Relaxed structures: FrK2As

In FrK2As, one As atom in 8 was replaced by Si or Se. All runs used one cell of 32 atoms, in which the atoms and the lattice relaxed.

FrK2As (Fm-3m), relaxed in r2SCANh (VASP):
{"group": "Fm-3m", "cell": {"a": 8.354}, "sites": [["As", "4b", 0, 0, 0.5], ["Fr", "4a", 0, 0, 0], ["K", "8c", 0.25, 0.25, 0.25]]}

FrK2As (Fm-3m), relaxed in HSE06 (VASP):
{"group": "Fm-3m", "cell": {"a": 8.407}, "sites": [["As", "4b", 0, 0, 0.5], ["Fr", "4a", 0, 0, 0], ["K", "8c", 0.25, 0.25, 0.25]]}

Si substituting for As in FrK2As (Fm-3m), 1 in 8, spin-polarized, relaxed in r2SCAN (our DFT code):
{"group": "Fm-3m", "cell": {"a": 16.821}, "sites": [["As", "4a", 0, 0, 0], ["As", "24d", 0, 0.25, 0.25], ["Fr", "8c", 0.25, 0.25, 0.25], ["Fr", "24e", 0, 0, 0.2501], ["K", "32f", 0.1248, 0.1248, 0.1248], ["K", "32f", 0.1265, 0.1265, 0.3735], ["Si", "4b", 0, 0, 0.5]]}

Si substituting for As in FrK2As (Fm-3m), 1 in 8, spin-polarized, relaxed in PBEsol (our DFT code):
{"group": "Fm-3m", "cell": {"a": 16.653}, "sites": [["As", "4a", 0, 0, 0], ["As", "24d", 0, 0.25, 0.25], ["Fr", "8c", 0.25, 0.25, 0.25], ["Fr", "24e", 0, 0, 0.2496], ["K", "32f", 0.125, 0.125, 0.125], ["K", "32f", 0.1261, 0.1261, 0.3739], ["Si", "4b", 0, 0, 0.5]]}

Si substituting for As in FrK2As (Fm-3m), 1 in 8, spin-polarized, relaxed in r2SCANh (VASP):
{"group": "Fm-3m", "cell": {"a": 16.778}, "sites": [["As", "4a", 0, 0, 0], ["As", "24d", 0, 0.25, 0.25], ["Fr", "8c", 0.25, 0.25, 0.25], ["Fr", "24e", 0, 0, 0.2498], ["K", "32f", 0.1247, 0.1247, 0.1247], ["K", "32f", 0.1267, 0.1267, 0.3733], ["Si", "4b", 0, 0, 0.5]]}

Si substituting for As in FrK2As (Fm-3m), 1 in 8, spin-polarized, relaxed in HSE06 (VASP):
{"group": "Fm-3m", "cell": {"a": 16.885}, "sites": [["As", "4a", 0, 0, 0], ["As", "24d", 0, 0.25, 0.25], ["Fr", "8c", 0.25, 0.25, 0.25], ["Fr", "24e", 0, 0, 0.2502], ["K", "32f", 0.1246, 0.1246, 0.1246], ["K", "32f", 0.1266, 0.1266, 0.3734], ["Si", "4b", 0, 0, 0.5]]}

Se substituting for As in FrK2As (Fm-3m), 1 in 8, relaxed in r2SCAN (our DFT code) (doubtful: the k-mesh, or the interpolation on it, may be too coarse):
{"group": "Fm-3m", "cell": {"a": 16.789}, "sites": [["As", "4a", 0, 0, 0], ["As", "24d", 0, 0.25, 0.25], ["Fr", "8c", 0.25, 0.25, 0.25], ["Fr", "24e", 0, 0, 0.2467], ["K", "32f", 0.1258, 0.1258, 0.1258], ["K", "32f", 0.1263, 0.1263, 0.3737], ["Se", "4b", 0, 0, 0.5]]}

Se substituting for As in FrK2As (Fm-3m), 1 in 8, relaxed in PBEsol (our DFT code) (doubtful: the k-mesh, or the interpolation on it, may be too coarse):
{"group": "Fm-3m", "cell": {"a": 16.619}, "sites": [["As", "4a", 0, 0, 0], ["As", "24d", 0, 0.25, 0.25], ["Fr", "8c", 0.25, 0.25, 0.25], ["Fr", "24e", 0, 0, 0.2473], ["K", "32f", 0.1255, 0.1255, 0.1255], ["K", "32f", 0.1264, 0.1264, 0.3736], ["Se", "4b", 0, 0, 0.5]]}

Se substituting for As in FrK2As (Fm-3m), 1 in 8, relaxed in HSE06 (VASP) (doubtful: the k-mesh, or the interpolation on it, may be too coarse):
{"group": "Fm-3m", "cell": {"a": 16.857}, "sites": [["As", "4a", 0, 0, 0], ["As", "24d", 0, 0.25, 0.25], ["Fr", "8c", 0.25, 0.25, 0.25], ["Fr", "24e", 0, 0, 0.2462], ["K", "32f", 0.1259, 0.1259, 0.1259], ["K", "32f", 0.1263, 0.1263, 0.3737], ["Se", "4b", 0, 0, 0.5]]}
